Relaxed structures: P63/mmc Hf(10-10) on 4H SiC(10-10)

2 cells of Hf(10-10) on 1 of SiC(10-10), with [1-210] along [1-210]; the film is strained by +0.2% and −3.4% in the plane and +1.5% along its normal. The learned potential PET-MAD placed the film on the substrate, for up to three pairs of terminations. DFT then relaxed up to 6 Å on each side of the interface, with the rest of the substrate held and the rest of the film rigid, and the same atoms of each slab alone.

The interface (C28Hf20Si28), relaxed in r2SCAN+rVV10:
76
Lattice="3.074 0 0 0 10.0628 0 0 0 44.8" pbc="T T F"
C 1.536 0.694 6.848
Si 1.536 2.399 6.91
C 3.072 3.258 7.467
Si 3.072 9.985 7.457
C 3.071 8.194 7.694
Si 3.072 5.066 7.763
Si 1.535 7.62 8.429
C 1.536 5.689 8.501
C 3.073 0.627 9.375
Si 0 2.467 9.41
Si 1.536 0.002 10.245
C 1.536 3.169 10.233
Si 1.537 5.047 10.306
C 1.536 8.179 10.282
Si 0 7.579 11.144
C 3.073 5.664 11.15
C 1.537 0.625 12.039
Si 1.537 2.516 12.039
Si 0 0.001 12.927
C 0 3.147 12.927
Si 0 5.033 12.927
C 0 8.178 12.927
C 1.537 5.656 13.814
Si 1.537 7.548 13.814
C 0 0.625 14.702
Si 0 2.516 14.702
Si 1.537 0.001 15.589
C 1.537 3.147 15.589
Si 1.537 5.033 15.589
C 1.537 8.178 15.589
C 0 5.656 16.476
Si 0 7.548 16.476
C 1.537 0.625 17.364
Si 1.537 2.516 17.364
Si 0 0.001 18.251
C 0 3.147 18.251
Si 0 5.033 18.251
C 0 8.178 18.251
C 1.537 5.656 19.139
Si 1.537 7.548 19.139
C 0 0.618 20.043
Si 3.074 2.51 20.032
Si 1.537 0.007 20.945
C 1.537 3.125 20.917
Si 1.537 5.006 20.885
C 1.538 8.186 20.924
C 0.001 5.671 21.745
Si 0.001 7.553 21.791
Si 1.538 2.5 22.735
C 1.538 0.599 22.75
C 0.001 3.132 23.54
Si 0.001 4.971 23.453
C 0.001 8.104 23.61
Si 0.001 0.012 23.686
Si 1.538 7.313 24.392
C 1.538 5.439 24.486
Hf 0.003 3.648 25.741
Hf 0.002 8.71 26.083
Hf 1.54 1.134 26.706
Hf 1.541 6.237 26.831
Hf 1.537 3.671 28.533
Hf 1.537 8.786 28.753
Hf 0.001 1.22 29.607
Hf 0.001 6.2 29.619
Hf 0.002 3.707 31.411
Hf 0.002 8.738 31.411
Hf 1.537 1.191 32.428
Hf 1.537 6.223 32.428
Hf 1.536 3.709 34.193
Hf 1.536 8.74 34.193
Hf 3.07 1.196 35.246
Hf 3.07 6.227 35.246
Hf 3.067 3.709 36.979
Hf 3.067 8.74 36.979
Hf 1.527 1.198 37.949
Hf 1.527 6.229 37.949

The strained slab of P63/mmc Hf(10-10) alone (Hf20), relaxed in r2SCAN+rVV10:
20
Lattice="3.074 0 0 0 10.0628 0 0 0 25.6" pbc="T T F"
Hf 0.004 3.67 6.794
Hf 0.004 8.701 6.793
Hf 1.54 1.153 7.761
Hf 1.54 6.185 7.761
Hf 1.54 3.669 9.487
Hf 1.54 8.701 9.492
Hf 0.003 1.153 10.524
Hf 0.003 6.184 10.524
Hf 0.006 3.668 12.295
Hf 0.006 8.699 12.295
Hf 1.541 1.152 13.313
Hf 1.541 6.184 13.313
Hf 1.54 3.67 15.078
Hf 1.54 8.701 15.078
Hf 0 1.157 16.131
Hf 0 6.188 16.131
Hf 3.071 3.67 17.864
Hf 3.071 8.701 17.864
Hf 1.531 1.159 18.834
Hf 1.531 6.19 18.834
